Relaxed surfaces of Ta2Zn4O9 (P-3c1)

Miller indices refer to the conventional cell with roughly a = 5.2 Å, c = 14.2 Å. A slab's termination, or an adsorbate's site, needn't be the most stable one. Unless it was free, the lattice is the bulk crystal's, which may come from another functional.

A (0001) slab (18 O, 4 Ta and 8 Zn atoms), relaxed in r2SCAN+rVV10:
30
Lattice="5.1628 0 0 -2.5814 4.4711 0 0 0 28.5468" pbc="T T F"
Zn 0 2.981 8.206
O 3.478 0.12 8.414
O 0.947 1.399 8.414
O 3.319 2.952 8.414
Ta 0 0 9.225
Zn 2.581 1.49 9.866
O -0.743 1.295 10.747
O 1.832 3.18 10.747
O -1.088 4.468 10.747
Zn 0 2.981 11.552
Ta 0 0 12.273
O 0.761 1.529 13.09
O -1.637 3.048 13.09
O 0.876 4.365 13.09
Zn 2.581 1.49 14.015
Zn 0 2.981 14.532
O 1.705 0.106 15.457
O 4.219 1.424 15.457
O 1.821 2.942 15.457
Ta 0 0 16.273
Zn 2.581 1.49 16.994
O 3.67 0.004 17.8
O 0.75 1.291 17.8
O 3.325 3.176 17.8
Zn 0 2.981 18.681
Ta 0 0 19.321
O -0.738 1.519 20.133
O 1.635 3.072 20.133
O -0.897 4.351 20.133
Zn 2.581 1.49 20.341

A (10-12) slab (54 O, 12 Ta and 24 Zn atoms), relaxed in r2SCAN+rVV10 with the first 34 atoms held:
90
Lattice="5.1628 0 0 0 16.6982 0 0 0 27.3753" pbc="T T F"
Zn 0 0.406 11.564
Zn 2.581 8.755 11.564
Zn 0 6.714 12.035
Zn 2.581 15.064 12.035
O 3.525 1.791 12.373
O 4.294 4.617 12.35
O 4.219 10.14 12.373
O 3.45 12.966 12.35
O 3.319 7.222 12.608
O 4.425 15.571 12.608
Ta 2.581 5.239 12.864
Ta 0 13.588 12.864
Zn 0 2.954 13.18
Zn 2.581 11.304 13.18
O 0.768 0.984 13.645
O 1.813 9.334 13.645
O 1.813 3.742 13.731
O 1.105 6.538 13.688
O 0.768 12.091 13.731
O 1.476 14.887 13.688
Zn 2.581 1.772 14.195
Zn 0 10.121 14.195
Ta 2.581 7.836 14.511
Ta 0 16.186 14.511
O 3.319 5.853 14.767
O 4.425 14.202 14.767
O 3.45 0.109 15.025
O 4.219 2.936 15.002
O 4.294 8.458 15.025
O 3.525 11.285 15.002
Zn 0 6.361 15.34
Zn 2.581 14.71 15.34
Zn 2.581 4.32 15.811
Zn 0 12.669 15.811
O 4.109 7.781 7.587
O 3.635 16.13 7.587
Zn 0.004 0.282 8.33
Zn 2.577 8.632 8.33
O 1.643 6.685 8.551
O 0.939 15.034 8.551
O 1.681 1.079 8.857
O 0.901 9.428 8.857
Ta 0.051 7.579 9.035
Ta 2.53 15.928 9.035
Zn 2.651 5.39 9.547
Zn 5.094 13.739 9.547
O 3.287 3.435 9.847
O 4.457 11.784 9.847
O 4.45 6.013 9.948
O 3.294 14.362 9.948
O 4.016 0.559 9.956
O 3.728 8.908 9.956
Ta 2.59 1.855 10.648
Zn 5.068 4.143 10.563
Ta 5.154 10.204 10.648
Zn 2.676 12.492 10.563
O 0.754 8.191 11.024
O 1.827 16.54 11.024
O 0.868 2.507 11.178
O 1.616 5.268 11.24
O 1.714 10.856 11.178
O 0.965 13.617 11.24
O 1.616 7.808 16.135
O 0.965 16.157 16.135
O 1.714 2.22 16.197
O 0.868 10.569 16.197
O 0.754 4.885 16.352
O 1.827 13.234 16.352
Ta 5.154 2.871 16.728
Ta 2.59 11.22 16.728
Zn 2.676 0.584 16.812
Zn 5.068 8.933 16.812
O 3.728 4.167 17.419
O 4.45 7.062 17.428
O 4.016 12.516 17.419
O 3.294 15.412 17.428
O 4.457 1.291 17.528
O 3.287 9.641 17.528
Zn 2.651 7.686 17.828
Zn 5.094 16.035 17.828
Ta 0.051 5.497 18.341
Ta 2.53 13.846 18.341
O 0.901 3.648 18.518
O 1.681 11.997 18.518
O 1.643 6.39 18.824
O 0.939 14.739 18.824
Zn 2.577 4.444 19.045
Zn 0.004 12.793 19.045
O 4.109 5.294 19.788
O 3.635 13.643 19.788

A (10-10) slab (54 O, 12 Ta and 24 Zn atoms), relaxed in r2SCAN+rVV10:
90
Lattice="5.1628 0 0 0 14.102 0 0 0 26.9094" pbc="T T F"
O 3.595 5.906 7.425
O 1.568 12.957 7.425
O 3.974 1.39 7.548
O 1.189 8.441 7.548
O 1.989 3.489 7.698
Zn 5.154 6.914 7.733
O 3.174 10.54 7.698
Zn 0.009 13.965 7.733
Zn 0.239 2.778 7.768
Zn 4.924 9.829 7.768
Ta 2.727 5.066 8.806
Ta 2.436 12.117 8.806
O 1.116 1.17 8.909
O 4.047 8.221 8.909
Ta 2.8 2.019 8.979
O 4.21 3.598 9.042
O 1.01 5.852 9.023
Ta 2.363 9.07 8.979
O 0.953 10.649 9.042
O 4.153 12.903 9.023
O 1.982 3.483 10.246
O 3.18 10.534 10.246
O 3.561 5.865 10.371
O 1.602 12.916 10.371
Zn 0.105 0.208 10.531
O 3.52 1.177 10.504
Zn 0.176 4.333 10.51
Zn 5.058 7.259 10.531
O 1.643 8.228 10.504
Zn 4.987 11.384 10.51
O 0.796 5.826 11.904
Zn 2.573 6.772 11.927
O 4.367 12.877 11.904
Zn 2.589 13.823 11.927
O 1.04 1.174 12.038
Zn 2.654 2.834 11.962
O 4.123 8.225 12.038
Zn 2.509 9.885 11.962
O 4.513 3.516 12.178
O 0.65 10.567 12.178
O 3.517 1.174 13.357
Ta 0.045 1.99 13.422
O 1.646 8.225 13.357
Ta 5.118 9.041 13.422
O 1.555 3.525 13.455
Ta 0.045 5.061 13.488
O 3.607 10.576 13.455
Ta 5.118 12.112 13.488
O 3.517 5.877 13.552
O 1.646 12.928 13.552
O 4.513 3.535 14.732
O 0.65 10.586 14.732
Zn 2.654 4.217 14.947
O 1.04 5.877 14.871
Zn 2.509 11.268 14.947
O 4.123 12.928 14.871
Zn 2.573 0.279 14.982
O 0.796 1.225 15.005
Zn 2.589 7.33 14.982
O 4.367 8.276 15.005
Zn 0.176 2.718 16.399
O 3.52 5.874 16.405
Zn 0.105 6.843 16.379
Zn 4.987 9.769 16.399
O 1.643 12.925 16.405
Zn 5.058 13.894 16.379
O 3.561 1.186 16.538
O 1.602 8.237 16.538
O 1.982 3.568 16.663
O 3.18 10.619 16.663
O 1.01 1.199 17.887
O 4.21 3.453 17.867
Ta 2.8 5.032 17.93
O 4.153 8.25 17.887
O 0.953 10.504 17.867
Ta 2.363 12.083 17.93
O 1.116 5.881 18
O 4.047 12.932 18
Ta 2.727 1.985 18.103
Ta 2.436 9.036 18.103
Zn 0.239 4.273 19.141
Zn 4.924 11.324 19.141
Zn 5.154 0.137 19.176
O 1.989 3.562 19.212
Zn 0.009 7.188 19.176
O 3.174 10.613 19.212
O 3.974 5.661 19.361
O 1.189 12.712 19.361
O 3.595 1.144 19.484
O 1.568 8.195 19.484

A (0001) slab (36 O, 8 Ta and 16 Zn atoms), relaxed in r2SCAN+rVV10 with the first 32 atoms held:
60
Lattice="5.1628 0 0 -2.5814 4.4711 0 0 0 42.6488" pbc="T T F"
Zn 2.581 1.49 14.046
Zn 0 2.981 14.501
O 1.712 0.101 15.461
O 4.219 1.432 15.461
O 1.813 2.938 15.461
Ta 0 0 16.261
Zn 2.581 1.49 17.063
O 3.687 0 17.799
O 0.738 1.278 17.799
O -1.843 3.193 17.799
Zn 0 2.981 18.535
Ta 0 0 19.337
O -0.768 1.534 20.137
O 1.637 3.039 20.137
O -0.869 4.37 20.137
Zn 2.581 1.49 21.097
Zn 0 2.981 21.552
O 3.45 0.101 22.512
O 0.944 1.432 22.512
O 3.35 2.938 22.512
Ta 0 0 23.312
Zn 2.581 1.49 24.114
O 1.476 0 24.85
O -0.738 1.278 24.85
O 1.843 3.193 24.85
Zn 0 2.981 25.586
Ta 0 0 26.388
O 0.768 1.534 27.188
O -1.637 3.039 27.188
O 0.869 4.37 27.188
Zn 2.581 1.49 28.148
Zn 0 2.981 28.603
Zn 0 2.981 8.2
O 3.478 0.12 8.409
O 0.947 1.399 8.409
O 3.32 2.952 8.409
Ta 0 0 9.221
Zn 2.581 1.49 9.864
O -0.743 1.295 10.743
O 1.831 3.181 10.743
O -1.089 4.467 10.743
Zn 0 2.981 11.545
Ta 0 0 12.27
O 0.764 1.527 13.088
O -1.641 3.046 13.088
O 0.877 4.369 13.088
O 1.705 0.102 29.561
O 4.222 1.425 29.561
O 1.817 2.944 29.561
Ta 0 0 30.378
Zn 2.581 1.49 31.104
O 3.67 0.004 31.906
O 0.75 1.291 31.906
O 3.324 3.176 31.906
Zn 0 2.981 32.785
Ta 0 0 33.428
O -0.738 1.519 34.239
O 1.635 3.072 34.239
O -0.897 4.351 34.239
Zn 2.581 1.49 34.449
